Relaxed structures from a DFT study of CH3N(C)CH adsorbed on Rh(111)

They can include metastable forms and reference structures, such as a clean host or a free molecule. Learned potentials proposed many of the starting structures, and made any amorphous part.

A slab (C3H4NRh64), relaxed in rev-vdW-DF2 with the first 32 atoms held:
72
Lattice="10.7803 0 0 -5.3901 9.336 0 0 0 25" pbc="T T F"
Rh 0 1.556 6
Rh 2.695 1.556 6
Rh 5.39 1.556 6
Rh 8.085 1.556 6
Rh -1.347 3.89 6
Rh 1.347 3.89 6
Rh 4.043 3.89 6
Rh 6.738 3.89 6
Rh -2.695 6.224 6
Rh 0 6.224 6
Rh 2.695 6.224 6
Rh 5.39 6.224 6
Rh -4.043 8.558 6
Rh -1.348 8.558 6
Rh 1.348 8.558 6
Rh 4.043 8.558 6
Rh 1.347 0.778 8.2
Rh 4.043 0.778 8.2
Rh 6.738 0.778 8.2
Rh 9.433 0.778 8.2
Rh 0 3.112 8.2
Rh 2.695 3.112 8.2
Rh 5.39 3.112 8.2
Rh 8.085 3.112 8.2
Rh -1.347 5.446 8.2
Rh 1.347 5.446 8.2
Rh 4.043 5.446 8.2
Rh 6.738 5.446 8.2
Rh -2.695 7.78 8.2
Rh 0 7.78 8.2
Rh 2.695 7.78 8.2
Rh 5.39 7.78 8.2
Rh 1.343 2.335 10.347
Rh -0.016 4.667 10.341
Rh -2.709 9.328 10.344
Rh 0.002 0.017 10.385
Rh 5.382 0.007 10.366
Rh 8.085 0.006 10.368
Rh -1.339 2.336 10.38
Rh 4.038 2.349 10.361
Rh 6.734 2.339 10.372
Rh 2.7 4.662 10.367
Rh 5.362 4.656 10.401
Rh 8.069 4.663 10.366
Rh -1.362 7 10.362
Rh 1.345 7 10.366
Rh 4.038 7.006 10.37
Rh 6.72 6.998 10.367
Rh 2.768 1.499 12.518
Rh 5.413 1.549 12.54
Rh 8.106 1.561 12.545
Rh -1.398 3.924 12.528
Rh 6.719 3.884 12.548
Rh 1.317 3.988 12.52
Rh -2.71 6.227 12.53
Rh -0.018 6.244 12.532
Rh 5.366 6.224 12.541
Rh 2.687 6.257 12.541
Rh -4.046 8.517 12.532
Rh -1.349 8.547 12.533
Rh 1.347 8.568 12.528
Rh 4.046 8.586 12.541
Rh 0.008 1.573 12.719
Rh 4.023 3.885 12.854
C 1.514 2.429 13.713
C 3.354 3.531 14.626
N 2.209 2.858 14.886
H 3.88 3.866 15.533
C 1.664 2.58 16.214
H 1.558 1.493 16.341
H 0.674 3.05 16.305
H 2.343 2.983 16.974

A slab (C3H4NRh64), relaxed in rev-vdW-DF2 with the first 32 atoms held:
72
Lattice="10.7803 0 0 -5.3901 9.336 0 0 0 25" pbc="T T F"
Rh 0 1.556 6
Rh 2.695 1.556 6
Rh 5.39 1.556 6
Rh 8.085 1.556 6
Rh -1.347 3.89 6
Rh 1.347 3.89 6
Rh 4.043 3.89 6
Rh 6.738 3.89 6
Rh -2.695 6.224 6
Rh 0 6.224 6
Rh 2.695 6.224 6
Rh 5.39 6.224 6
Rh -4.043 8.558 6
Rh -1.348 8.558 6
Rh 1.348 8.558 6
Rh 4.043 8.558 6
Rh 1.347 0.778 8.2
Rh 4.043 0.778 8.2
Rh 6.738 0.778 8.2
Rh 9.433 0.778 8.2
Rh 0 3.112 8.2
Rh 2.695 3.112 8.2
Rh 5.39 3.112 8.2
Rh 8.085 3.112 8.2
Rh -1.347 5.446 8.2
Rh 1.347 5.446 8.2
Rh 4.043 5.446 8.2
Rh 6.738 5.446 8.2
Rh -2.695 7.78 8.2
Rh 0 7.78 8.2
Rh 2.695 7.78 8.2
Rh 5.39 7.78 8.2
Rh 0 0.004 10.364
Rh 2.7 0.015 10.384
Rh 5.382 0.005 10.368
Rh 8.078 0.005 10.361
Rh 1.352 2.339 10.372
Rh 4.041 2.333 10.359
Rh 6.733 2.348 10.366
Rh 9.428 2.339 10.371
Rh -0.008 4.668 10.361
Rh 2.689 4.665 10.351
Rh 5.402 4.657 10.37
Rh 8.077 4.665 10.374
Rh -1.361 7.007 10.366
Rh 1.334 7.007 10.361
Rh 4.039 7.001 10.365
Rh 6.733 7.005 10.366
Rh 8.133 1.538 12.537
Rh 0.009 1.557 12.538
Rh -1.362 3.892 12.534
Rh 1.29 3.924 12.526
Rh 4 3.997 12.531
Rh -2.723 6.212 12.535
Rh -0.019 6.232 12.528
Rh 2.672 6.245 12.533
Rh 5.382 6.25 12.537
Rh -1.349 8.535 12.532
Rh 1.353 8.538 12.533
Rh -4.046 8.566 12.535
Rh 4.042 8.559 12.527
Rh 5.484 1.521 12.624
Rh 2.653 1.548 12.67
Rh 6.73 3.896 12.706
C 4.031 2.407 13.734
C 6.147 2.691 14.262
N 4.832 2.759 14.797
H 6.91 2.462 15.024
C 4.443 2.998 16.177
H 3.352 3.106 16.211
H 4.919 3.92 16.538
H 4.748 2.151 16.812

A slab (C3H4NRh64), relaxed in rev-vdW-DF2 with the first 32 atoms held:
72
Lattice="10.7803 0 0 -5.3901 9.336 0 0 0 25" pbc="T T F"
Rh 0 1.556 6
Rh 2.695 1.556 6
Rh 5.39 1.556 6
Rh 8.085 1.556 6
Rh -1.347 3.89 6
Rh 1.347 3.89 6
Rh 4.043 3.89 6
Rh 6.738 3.89 6
Rh -2.695 6.224 6
Rh 0 6.224 6
Rh 2.695 6.224 6
Rh 5.39 6.224 6
Rh -4.043 8.558 6
Rh -1.348 8.558 6
Rh 1.348 8.558 6
Rh 4.043 8.558 6
Rh 1.347 0.778 8.2
Rh 4.043 0.778 8.2
Rh 6.738 0.778 8.2
Rh 9.433 0.778 8.2
Rh 0 3.112 8.2
Rh 2.695 3.112 8.2
Rh 5.39 3.112 8.2
Rh 8.085 3.112 8.2
Rh -1.347 5.446 8.2
Rh 1.347 5.446 8.2
Rh 4.043 5.446 8.2
Rh 6.738 5.446 8.2
Rh -2.695 7.78 8.2
Rh 0 7.78 8.2
Rh 2.695 7.78 8.2
Rh 5.39 7.78 8.2
Rh 1.332 2.352 10.331
Rh 6.742 2.352 10.335
Rh 2.695 0.002 10.37
Rh 8.078 0.002 10.363
Rh 10.778 0 10.363
Rh -1.353 2.344 10.361
Rh 4.039 2.338 10.355
Rh 0 4.678 10.37
Rh 2.706 4.656 10.387
Rh 5.367 4.654 10.392
Rh 8.075 4.677 10.37
Rh -1.352 7.019 10.391
Rh 1.344 6.994 10.371
Rh 4.037 6.992 10.365
Rh 6.731 6.995 10.371
Rh -0.009 9.334 10.366
Rh 2.608 1.533 12.539
Rh 5.46 1.52 12.532
Rh -0.017 1.553 12.524
Rh 8.086 1.555 12.524
Rh -1.355 3.896 12.531
Rh 1.325 3.884 12.526
Rh 6.743 3.88 12.528
Rh -2.698 6.244 12.539
Rh -0.012 6.245 12.546
Rh 2.694 6.205 12.546
Rh 5.376 6.205 12.541
Rh -4.097 8.524 12.541
Rh 1.388 8.52 12.537
Rh 4.035 8.552 12.526
Rh 4.033 3.851 12.825
Rh -1.351 8.573 12.774
C 4.03 0.993 13.78
C 4.043 3.161 14.627
N 4.037 1.843 14.925
H 4.052 3.812 15.514
C 4.045 1.273 16.271
H 3.163 0.628 16.395
H 4.953 0.668 16.403
H 4.023 2.086 17.006

A slab (C3H4NRh64), relaxed in rev-vdW-DF2 with the first 32 atoms held:
72
Lattice="10.7803 0 0 -5.3901 9.336 0 0 0 25" pbc="T T F"
Rh 0 1.556 6
Rh 2.695 1.556 6
Rh 5.39 1.556 6
Rh 8.085 1.556 6
Rh -1.347 3.89 6
Rh 1.347 3.89 6
Rh 4.043 3.89 6
Rh 6.738 3.89 6
Rh -2.695 6.224 6
Rh 0 6.224 6
Rh 2.695 6.224 6
Rh 5.39 6.224 6
Rh -4.043 8.558 6
Rh -1.348 8.558 6
Rh 1.348 8.558 6
Rh 4.043 8.558 6
Rh 1.347 0.778 8.2
Rh 4.043 0.778 8.2
Rh 6.738 0.778 8.2
Rh 9.433 0.778 8.2
Rh 0 3.112 8.2
Rh 2.695 3.112 8.2
Rh 5.39 3.112 8.2
Rh 8.085 3.112 8.2
Rh -1.347 5.446 8.2
Rh 1.347 5.446 8.2
Rh 4.043 5.446 8.2
Rh 6.738 5.446 8.2
Rh -2.695 7.78 8.2
Rh 0 7.78 8.2
Rh 2.695 7.78 8.2
Rh 5.39 7.78 8.2
Rh -0.008 0.016 10.377
Rh 2.685 0.004 10.362
Rh 5.39 0.006 10.363
Rh 8.089 0.005 10.368
Rh 1.334 2.335 10.371
Rh 4.039 2.336 10.37
Rh 6.735 2.35 10.367
Rh 9.424 2.333 10.357
Rh 0 4.664 10.357
Rh 2.697 4.668 10.362
Rh 5.391 4.666 10.37
Rh 8.068 4.659 10.367
Rh -1.352 7.002 10.363
Rh 1.351 7.009 10.36
Rh 4.048 7.007 10.37
Rh 6.732 7.005 10.37
Rh 5.332 1.542 12.533
Rh 2.676 1.556 12.539
Rh 1.384 3.918 12.526
Rh 4.038 3.893 12.533
Rh -1.327 3.996 12.531
Rh 0.007 6.245 12.531
Rh 2.699 6.23 12.53
Rh 5.401 6.212 12.54
Rh -2.704 6.255 12.534
Rh 1.332 8.541 12.529
Rh 4.031 8.536 12.529
Rh -4.055 8.566 12.542
Rh -1.36 8.558 12.531
Rh 7.983 1.527 12.626
Rh 0.03 1.543 12.669
Rh 6.729 3.899 12.713
C -1.343 2.405 13.738
C 7.321 2.692 14.264
N 8.637 2.769 14.797
H 6.559 2.462 15.025
C 9.028 3.021 16.175
H -0.663 3.14 16.205
H -2.237 3.941 16.532
H 8.733 2.175 16.816

A slab (C3H4NRh64), relaxed in rev-vdW-DF2 with the first 32 atoms held:
72
Lattice="10.7803 0 0 -5.3901 9.336 0 0 0 25" pbc="T T F"
Rh 0 1.556 6
Rh 2.695 1.556 6
Rh 5.39 1.556 6
Rh 8.085 1.556 6
Rh -1.347 3.89 6
Rh 1.347 3.89 6
Rh 4.043 3.89 6
Rh 6.738 3.89 6
Rh -2.695 6.224 6
Rh 0 6.224 6
Rh 2.695 6.224 6
Rh 5.39 6.224 6
Rh -4.043 8.558 6
Rh -1.348 8.558 6
Rh 1.348 8.558 6
Rh 4.043 8.558 6
Rh 1.347 0.778 8.2
Rh 4.043 0.778 8.2
Rh 6.738 0.778 8.2
Rh 9.433 0.778 8.2
Rh 0 3.112 8.2
Rh 2.695 3.112 8.2
Rh 5.39 3.112 8.2
Rh 8.085 3.112 8.2
Rh -1.347 5.446 8.2
Rh 1.347 5.446 8.2
Rh 4.043 5.446 8.2
Rh 6.738 5.446 8.2
Rh -2.695 7.78 8.2
Rh 0 7.78 8.2
Rh 2.695 7.78 8.2
Rh 5.39 7.78 8.2
Rh 2.684 0.009 10.361
Rh 5.39 0.007 10.352
Rh 8.085 0.002 10.359
Rh 10.772 0.005 10.368
Rh 1.337 2.344 10.366
Rh 4.038 2.341 10.361
Rh 6.736 2.327 10.372
Rh 9.422 2.323 10.384
Rh -0.005 4.671 10.366
Rh 2.693 4.677 10.374
Rh 5.384 4.67 10.371
Rh 8.082 4.666 10.364
Rh -1.348 7.006 10.365
Rh 1.363 6.997 10.37
Rh 4.028 6.999 10.366
Rh 6.729 7.006 10.361
Rh 0.019 1.569 12.532
Rh 2.678 1.569 12.528
Rh 5.332 1.589 12.526
Rh -1.356 3.89 12.535
Rh 1.344 3.92 12.535
Rh 4.034 3.902 12.534
Rh 6.741 3.882 12.538
Rh -2.696 6.224 12.527
Rh -0.027 6.218 12.537
Rh 5.429 6.191 12.537
Rh 1.234 8.541 12.531
Rh -4.023 8.563 12.533
Rh -1.378 8.568 12.533
Rh 4.12 8.495 12.623
Rh 8.072 1.597 12.669
Rh 2.686 6.228 12.707
C 2.626 9.31 13.733
C 3.438 7.335 14.262
N 2.724 8.442 14.797
H 4.018 6.79 15.024
H 7.076 0.211 16.215
C 2.346 8.672 16.181
H 1.814 7.792 16.567
H 3.239 8.863 16.797
